Relaxed surfaces of Ba2Mn2Bi2O (P63/mmc)

Miller indices refer to the conventional cell with roughly a = 4.8 Å, c = 20.1 Å. A slab's termination, or an adsorbate's site, needn't be the most stable one. Unless it was free, the lattice is the bulk crystal's, which may come from another functional.

A (0001) slab (8 Ba, 8 Bi, 8 Mn and 4 O atoms), relaxed in r2SCAN with the first 14 atoms held:
28
Lattice="4.827 0 0 0 8.3082 0 0 0 34.0196" pbc="T T F"
Ba 0 0 12.945
Ba 2.413 4.154 12.945
Bi 2.413 1.378 15.241
Bi 0 5.532 15.241
Mn 0 2.756 16.03
Mn 2.413 6.91 16.03
O 0 2.756 17.99
Ba 2.413 4.129 17.99
O 2.413 6.91 17.99
Ba 0 8.284 17.99
Mn 0 2.756 19.949
Mn 2.413 6.91 19.949
Bi 2.413 1.378 20.738
Bi 0 5.532 20.738
Ba 0 0.009 7.942
O 2.413 1.398 7.922
Ba 2.413 4.164 7.944
O 0 5.553 7.922
Mn 2.413 1.392 9.847
Mn 0 5.547 9.848
Bi 0 2.777 10.651
Bi 2.413 6.931 10.651
Ba 0 0.005 23.032
Ba 2.413 4.159 23.032
Bi 0 2.772 25.409
Bi 2.413 6.926 25.409
Mn 2.413 1.396 25.838
Mn 0 5.55 25.839

A (0001) slab (8 Ba, 8 Bi, 8 Mn and 4 O atoms), relaxed in r2SCAN:
28
Lattice="4.827 0 0 0 8.3082 0 0 0 35.979" pbc="T T F"
Ba 2.413 4.101 8.385
Bi 2.413 1.335 10.149
Bi 0 5.594 10.154
Mn 0 2.73 10.989
Mn 2.413 6.948 10.985
Ba 0 0 12.943
O 2.413 6.906 12.938
O 0 2.763 12.96
Ba 2.413 4.112 12.955
Mn 0 2.762 14.919
Mn 2.413 6.91 14.896
Bi 2.413 1.374 15.697
Bi 0 5.536 15.694
Ba 2.413 4.156 17.987
Ba 0 8.306 17.992
Bi 0 2.78 20.282
Bi 2.413 6.926 20.285
Mn 2.413 1.392 21.06
Mn 0 5.552 21.083
Ba 0 0.042 23.024
O 2.413 1.391 23.019
Ba 2.413 4.154 23.036
O 0 5.557 23.041
Mn 2.413 1.424 24.99
Mn 0 5.515 24.994
Bi 0 2.819 25.83
Bi 2.413 6.868 25.825
Ba 0 0.053 27.594

A (11-20) slab (24 Ba, 24 Bi, 24 Mn and 12 O atoms), relaxed in r2SCAN:
84
Lattice="8.3082 0 0 0 20.179 0 0 0 27.8674" pbc="T T F"
O 2.433 5.045 7.623
O 5.875 15.135 7.623
Bi 5.694 2.318 7.885
Mn 3.134 3.315 7.919
Mn 3.133 6.776 7.918
Bi 5.694 7.771 7.886
Bi 2.614 12.408 7.885
Mn 5.175 13.405 7.919
Mn 5.176 16.865 7.918
Bi 2.614 17.86 7.886
Ba 0 0 8.048
Ba 8.17 5.045 7.964
Ba 0 10.089 8.048
Ba 0.138 15.134 7.964
Ba 4.154 0.001 10.172
Bi 1.455 2.355 10.208
Bi 1.456 7.735 10.209
Ba 4.154 10.09 10.172
Bi 6.853 12.445 10.208
Bi 6.853 17.825 10.209
Mn 6.953 3.046 10.328
Mn 6.954 7.044 10.328
Mn 1.355 13.135 10.328
Mn 1.355 17.133 10.328
O 6.976 5.045 10.387
O 1.332 15.134 10.387
Ba 4.31 5.046 10.529
Ba 3.999 15.135 10.529
Ba 0 0 12.694
Mn 2.761 3.069 12.725
Ba 0.005 5.045 12.729
O 2.783 5.045 12.74
Mn 2.761 7.021 12.726
Ba 0 10.09 12.694
Mn 5.547 13.158 12.725
O 5.525 15.134 12.74
Ba 8.303 15.134 12.729
Mn 5.548 17.111 12.726
Bi 5.538 2.269 12.757
Bi 5.538 7.82 12.757
Bi 2.77 12.359 12.757
Bi 2.77 17.91 12.757
Bi 1.384 2.269 15.11
Mn 6.915 3.068 15.142
Ba 4.159 5.045 15.138
O 6.937 5.045 15.128
Mn 6.915 7.021 15.142
Bi 1.384 7.82 15.11
Bi 6.924 12.359 15.11
Mn 1.393 13.158 15.142
O 1.371 15.134 15.128
Ba 4.149 15.134 15.138
Mn 1.393 17.11 15.142
Bi 6.925 17.91 15.11
Ba 4.154 0 15.173
Ba 4.154 10.089 15.173
Ba 0.155 5.044 17.339
Ba 8.153 15.133 17.339
Mn 2.799 3.046 17.54
O 2.822 5.045 17.48
Mn 2.799 7.044 17.54
Mn 5.509 13.135 17.54
O 5.486 15.134 17.48
Mn 5.509 17.133 17.54
Ba 0 -0.001 17.695
Bi 5.61 2.354 17.659
Bi 5.609 7.734 17.659
Ba 0 10.089 17.695
Bi 2.699 12.444 17.659
Bi 2.699 17.824 17.659
Ba 4.154 0 19.819
Ba 4.154 10.09 19.819
Mn 7.287 3.314 19.949
Ba 4.016 5.045 19.903
Mn 7.288 6.774 19.948
Mn 1.022 13.403 19.949
Ba 4.292 15.134 19.903
Mn 1.02 16.864 19.948
Bi 1.54 2.319 19.982
Bi 1.54 7.771 19.982
Bi 6.768 12.408 19.982
Bi 6.768 17.861 19.982
O 6.587 5.044 20.244
O 1.721 15.134 20.244

A (10-14) slab (16 Ba, 16 Bi, 16 Mn and 8 O atoms, net moment 1.5 μB), relaxed in r2SCAN:
56
Lattice="4.827 0 0 0 26.14 0 0 0 27.5795" pbc="T T F"
Bi 2.413 4.458 8.153
O 2.413 0.428 8.267
Mn 0 10.778 8.434
Ba 0 1.344 8.512
Bi 0 23.604 8.675
Ba 2.413 7.806 8.895
Ba 2.413 21.073 9.086
Mn 2.413 25.005 9.115
Ba 0 14.545 9.173
Mn 2.413 17.061 9.225
Bi 0 18.378 9.348
Bi 2.413 11.604 9.513
Mn 0 4.594 9.669
O 2.413 15.294 9.993
O 0 3.134 10.969
Bi 0 7.052 11.415
Mn 2.413 13.831 11.361
Bi 2.413 0.089 11.786
Ba 2.413 3.935 11.965
Mn 0 1.571 12.138
Ba 0 10.522 12.169
Mn 0 19.503 12.156
Ba 0 23.637 12.254
Ba 2.413 17.174 12.497
Bi 2.413 20.94 12.685
Mn 2.413 7.291 12.913
Bi 0 14.109 12.884
O 0 17.953 13.378
O 2.413 5.813 14.202
Bi 2.413 9.657 14.695
Mn 0 16.475 14.666
Bi 0 2.826 14.894
Ba 0 6.592 15.082
Ba 2.413 0.128 15.325
Mn 2.413 4.263 15.424
Ba 2.413 13.244 15.411
Mn 2.413 22.195 15.442
Ba 0 19.831 15.614
Bi 0 23.677 15.793
Mn 0 9.935 16.219
Bi 2.413 16.714 16.165
O 2.413 20.632 16.611
O 0 8.472 17.587
Mn 2.413 19.171 17.911
Bi 0 12.162 18.067
Bi 2.413 5.388 18.232
Mn 0 6.705 18.354
Ba 2.413 9.221 18.406
Ba 0 2.693 18.493
Mn 0 24.901 18.465
Ba 0 15.96 18.684
Bi 2.413 0.162 18.905
Mn 2.413 12.988 19.146
Ba 2.413 22.422 19.068
O 0 23.338 19.313
Bi 0 19.307 19.426

A (10-14) slab (16 Ba, 16 Bi, 16 Mn and 8 O atoms, net moment 4 μB), relaxed in r2SCAN:
56
Lattice="4.827 0 0 0 26.14 0 0 0 27.5795" pbc="T T F"
Bi 2.413 4.358 8.115
O 2.413 0.358 8.229
Ba 0 1.266 8.458
Mn 0 10.425 8.528
Bi 0 23.521 8.708
Ba 2.413 7.653 8.769
Ba 2.413 21.03 9.135
Mn 2.413 24.941 9.105
Ba 0 14.488 9.182
Mn 2.413 17.018 9.266
Bi 0 18.324 9.439
Bi 2.413 11.564 9.538
Mn 0 4.546 9.595
O 2.413 15.235 9.991
O 0 3.125 10.935
Bi 0 7.121 11.294
Mn 2.413 13.81 11.383
Bi 2.413 0.069 11.769
Ba 2.413 3.917 11.893
Mn 0 1.556 12.098
Ba 0 10.559 12.208
Mn 0 19.48 12.239
Ba 0 23.617 12.267
Ba 2.413 17.16 12.562
Bi 2.413 20.913 12.742
Mn 2.413 7.318 12.825
Bi 0 14.121 12.886
O 0 17.931 13.479
O 2.413 5.835 14.1
Bi 2.413 9.645 14.693
Bi 0 2.853 14.837
Mn 0 16.448 14.755
Ba 0 6.606 15.017
Ba 2.413 0.148 15.313
Mn 2.413 4.286 15.34
Ba 2.413 13.207 15.372
Mn 2.413 22.21 15.482
Ba 0 19.849 15.687
Bi 0 23.697 15.811
Mn 0 9.956 16.197
Bi 2.413 16.645 16.286
O 2.413 20.641 16.644
O 0 8.531 17.588
Bi 0 12.202 18.042
Mn 2.413 19.219 17.985
Bi 2.413 5.442 18.14
Mn 0 6.748 18.314
Ba 0 2.736 18.444
Ba 2.413 9.278 18.398
Mn 0 24.965 18.474
Ba 0 16.113 18.811
Bi 2.413 0.245 18.872
Mn 2.413 13.341 19.051
Ba 2.413 22.5 19.122
O 0 23.408 19.35
Bi 0 19.408 19.465

A (10-11) slab (24 Ba, 24 Bi, 24 Mn and 12 O atoms), relaxed in r2SCAN:
84
Lattice="9.6087 0 0 2.4248 20.6061 0 0 0 28.1871" pbc="T T F"
Mn 2.331 2.753 8.13
Mn 7.137 2.756 8.131
Ba 9.583 10.092 8.375
O 2.367 4.561 8.53
O 7.176 4.564 8.529
Mn 2.406 6.378 8.835
Mn 7.065 6.377 8.84
Bi 4.745 1.475 8.994
Bi 9.549 1.474 8.99
Ba 4.779 14.72 9.292
Ba 9.583 14.795 9.337
Bi 2.366 12.049 9.784
Bi 7.192 12.051 9.775
Ba 9.581 19.746 10.025
Ba 4.777 19.752 10.039
Bi 9.559 7.167 10.135
Bi 4.743 7.217 10.188
Bi 2.384 17.135 10.813
Bi 7.178 17.137 10.813
Ba 2.391 4.041 11.125
Ba 7.177 4.037 11.127
Mn 4.784 12.285 11.403
Mn 9.58 12.34 11.431
O 4.783 14.263 11.777
O 9.582 14.304 11.834
Mn 4.772 1.844 11.88
Mn 9.58 1.857 11.873
Ba 2.405 9.118 12.01
Ba 7.121 9.111 12.007
Mn 4.782 16.224 12.179
Mn 9.586 16.257 12.217
O 9.583 3.793 12.342
O 4.782 3.773 12.36
Mn 4.784 5.741 12.69
Mn 9.573 5.742 12.716
Bi 2.365 0.809 13.149
Bi 7.177 0.791 13.124
Ba 2.382 13.997 13.15
Ba 7.182 14 13.148
Bi 4.765 10.99 13.958
Bi 9.565 10.973 13.952
Ba 2.384 18.913 14.094
Ba 7.18 18.918 14.093
Bi 2.373 6.235 14.229
Bi 7.182 6.252 14.235
Ba 4.756 3.228 15.037
Ba 9.566 3.225 15.039
Bi 4.773 16.416 15.038
Bi 9.57 16.433 15.063
Mn 2.355 11.483 15.497
Mn 7.174 11.483 15.471
O 7.164 13.432 15.845
O 2.357 13.452 15.827
Mn 2.356 1.001 16.008
Mn 7.161 0.967 15.97
Ba 4.734 8.107 16.178
Ba 9.626 8.114 16.18
Mn 2.367 15.381 16.307
Mn 7.167 15.367 16.314
O 7.165 2.921 16.353
O 2.355 2.962 16.41
Mn 2.354 4.94 16.784
Mn 7.167 4.885 16.757
Ba 4.747 13.184 17.062
Ba 9.57 13.188 17.06
Bi 4.755 0.089 17.374
Bi 9.569 0.088 17.374
Bi 2.395 10.007 17.999
Bi 7.188 10.058 18.052
Ba 4.786 18.079 18.148
Ba 9.591 18.085 18.162
Bi 4.773 5.175 18.403
Bi 9.555 5.174 18.412
Ba 7.164 2.429 18.85
Ba 2.359 2.504 18.895
Bi 2.393 15.749 19.193
Bi 7.198 15.75 19.197
Mn 9.682 10.848 19.347
Mn 4.732 10.847 19.352
O 4.771 12.663 19.657
O 9.571 12.66 19.658
Ba 7.165 7.133 19.812
Mn 4.807 14.471 20.057
Mn 9.61 14.469 20.056
